Relaxed structures from a DFT study of the aqueous cleavage of the Y-O bond of Y(OH)2(H2O)-OSi(OH)3 (a cluster model of a silicate of Y) by water; 3 further explicit waters, hydrolysis

They can include metastable forms and fragments. Learned potentials proposed many of the starting structures.

The reactants' complex (15 H, 11 O, 1 Si and 1 Y atoms, singlet), relaxed in B3LYP-D4 in a continuum of water:
28
pbc="F F F"
O 0.861 -0.645 -2.89
Si 1.599 -0.666 -1.393
O 2.411 0.74 -1.136
O 2.704 -1.886 -1.493
O 0.426 -0.864 -0.33
Y -1.149 0.67 0.299
O -2.818 1.972 0.459
O 0.539 2.141 0.116
O -1.516 0.501 -2.074
O 1.696 1.858 2.478
O -2.5 -1.29 0.699
O -0.533 0.373 2.595
O -0.516 -3.101 0.69
H 1.383 -0.377 -3.661
H 1.806 1.406 -0.688
H 3.325 -1.991 -0.756
H -3.608 2.509 0.351
H 0.367 3.061 -0.128
H -0.753 0.138 -2.581
H -1.847 1.264 -2.572
H 1.348 2.041 1.552
H 2.522 1.368 2.35
H -1.916 -2.092 0.776
H -3.105 -1.309 1.456
H 0.346 0.825 2.726
H -0.422 -0.54 2.901
H -0.592 -3.781 0.004
H -0.056 -2.326 0.251

The products' complex (15 H, 11 O, 1 Si and 1 Y atoms, singlet), relaxed in B3LYP-D4 in a continuum of water:
28
pbc="F F F"
O -0.471 2.148 -0.998
Si -1.974 1.693 -0.758
O -3.13 2.809 -1.161
O -2.107 1.359 0.887
O -2.458 0.371 -1.596
Y 0.975 -1.431 -0.23
O 0.973 -3.16 1.431
O 2.38 -2.667 -1.239
O -0.312 -0.541 1.633
O -1.001 -1.761 -1.15
O 1.094 0.313 -1.826
O 2.47 0.076 0.885
O 1.269 2.447 0.938
H 0.277 -3.24 2.102
H -2.979 3.717 -0.862
H -2.988 1.119 1.211
H 1.272 -4.062 1.239
H 2.899 -3.477 -1.173
H 0.203 -0.195 2.377
H -0.976 0.165 1.416
H -1.558 -2.483 -0.827
H -1.916 -0.473 -1.436
H 0.846 0.067 -2.73
H 0.461 1.083 -1.554
H 2.063 0.994 0.942
H 3.342 0.194 0.479
H 0.79 2.572 1.771
H 0.554 2.364 0.228
